Relaxed point defects in TiAs2O5 (P21)

Each is one defect in a periodic cell, named by the atoms that it adds and removes. Nearby atoms may have rearranged, and its site needn't be the most stable one. Unless it was free, the lattice is the bulk crystal's, which may come from another functional.

One O vacancy (As16O39Ti8), relaxed in HSE06:
63
Lattice="6.7851 -7.4453 5.2231 6.7851 7.4453 5.2231 -1.1337 0 11.5622" pbc="T T T"
As 2.217 -1.236 3.261
O 0.873 -0.144 3.647
O 3.497 -0.34 4.102
Ti 4.74 0.028 5.348
As 0.652 0.539 5.28
As 5.559 -3.199 5.702
As 5.573 4.276 5.68
O 7.315 -3.056 5.832
O 7.33 4.444 5.799
O 5.193 -1.519 6.131
O 4.068 1.203 6.538
O 5.305 -3.905 7.321
O 5.358 3.478 7.259
As 3.934 2.521 7.71
As 9.183 -1.225 8.396
O 7.792 -0.183 8.755
As 1.714 -1.172 9.026
O 10.39 -0.315 9.335
O 0.301 -0.21 9.5
O 8.903 -2.504 9.584
O 8.723 4.988 9.739
O 2.936 -0.228 9.903
O 7.891 2.154 10.03
O 7.769 -5.222 10.076
O 1.575 -2.498 10.189
O 5.757 0.6 10.229
O 5.676 -6.804 10.417
As 7.513 0.464 10.393
Ti 11.568 0.046 10.645
Ti 8.245 -3.656 10.804
Ti 8.176 3.707 10.881
Ti 4.256 0.087 11.089
As 0.14 0.543 11.114
As 4.904 4.259 11.21
O 11.977 -1.517 11.423
As 4.999 -3.135 11.46
O 6.756 -2.968 11.565
O 6.615 4.158 11.685
O 10.866 1.222 11.818
O 4.619 -1.466 11.921
O 9.5 -3.977 12.054
O 9.441 3.439 12.133
O 3.786 1.396 12.233
As 10.7 2.532 12.997
O 4.788 -3.886 13.067
As 3.797 2.95 13.087
As 8.48 -1.142 14.199
O 7.082 -0.134 14.621
O 9.69 -0.255 15.157
O 8.234 -2.474 15.334
O 7.301 -5.243 15.848
O 7.231 2.233 15.831
O 5.103 0.703 16.154
O 5.169 -6.733 16.275
As 6.856 0.551 16.256
Ti 10.955 0.011 16.408
Ti 7.684 -3.652 16.581
Ti 7.698 3.776 16.614
O 11.336 -1.587 17.15
O 10.37 1.202 17.627
O 8.989 -3.896 17.795
O 8.936 3.429 17.87
As 10.193 2.547 18.763
